Relaxed point defects in YBiO3 (R3c)

Each is one defect in a periodic cell, named by the atoms that it adds and removes. Nearby atoms may have rearranged, and its site needn't be the most stable one. Unless it was free, the lattice is the bulk crystal's, which may come from another functional.

One Y vacancy (Bi12O36Y11, charge +2, atomic moments summing to 0.9 μB), relaxed in r2SCAN:
59
Lattice="6.0545 -6.9911 -5.0082 -3.0273 8.7389 -5.0082 6.0545 6.9911 5.0082" pbc="T T T"
O 2.221 3.426 -8.331
Bi 3.079 1.76 -7.096
O 7.142 5.422 -5.951
O 4.011 6.933 -5.977
O 4.459 -0.25 -5.938
O 4.043 3.99 -5.883
O 1.414 5.147 -5.841
Y 6.073 3.553 -5.118
Bi 6.039 -0.06 -4.362
Bi 3.015 5.152 -4.28
Bi 9.139 5.505 -4.282
O 4.755 -1.888 -3.458
O 5.102 2.222 -3.452
O -0.766 5.066 -3.5
O 2.346 -0.193 -3.403
O 8.434 -0.227 -3.41
O 7.69 3.344 -3.396
O 1.684 3.392 -3.434
O 5.429 5.017 -3.381
O 2.068 7.41 -3.444
O -1.194 8.579 -3.39
O 8.125 -3.009 -3.331
O 4.661 8.54 -3.322
O 2.357 10.223 -3.318
O 8.122 7.211 -3.211
Y 0.067 6.935 -2.574
Y 6.066 -3.412 -2.505
Y 3.106 1.776 -2.549
Y 9.03 1.777 -2.535
Y 6.03 6.988 -2.478
Bi 9.044 -1.692 -1.867
Bi 6.092 3.538 -1.94
Bi 2.957 -1.707 -1.781
Bi 3.033 8.734 -1.824
Bi 0.096 3.497 -1.742
O 7.069 1.891 -1.026
O 4.194 3.478 -1.04
O 3.904 10.652 -0.966
O 3.916 13.473 -0.969
O 9.45 0.152 -0.884
O 1.676 2.176 -0.875
O 6.955 5.249 -0.945
O 1.049 5.59 -0.919
O 0.809 8.561 -0.945
O 3.997 0.461 -0.835
O 9.793 3.136 -0.828
O 4.344 6.891 -0.822
O 6.708 8.475 -0.824
Y 6.024 10.516 -0.057
Y 6.107 0.086 -0.032
Y 3.092 5.194 -0.05
Y 9.089 5.202 -0.025
Bi 2.951 1.566 0.78
Bi 9.289 1.736 0.803
Bi 5.989 7.155 0.819
O 8.213 3.833 1.65
O 5.089 9.057 1.622
O 4.643 5.121 1.715
Y 6.093 3.493 2.398
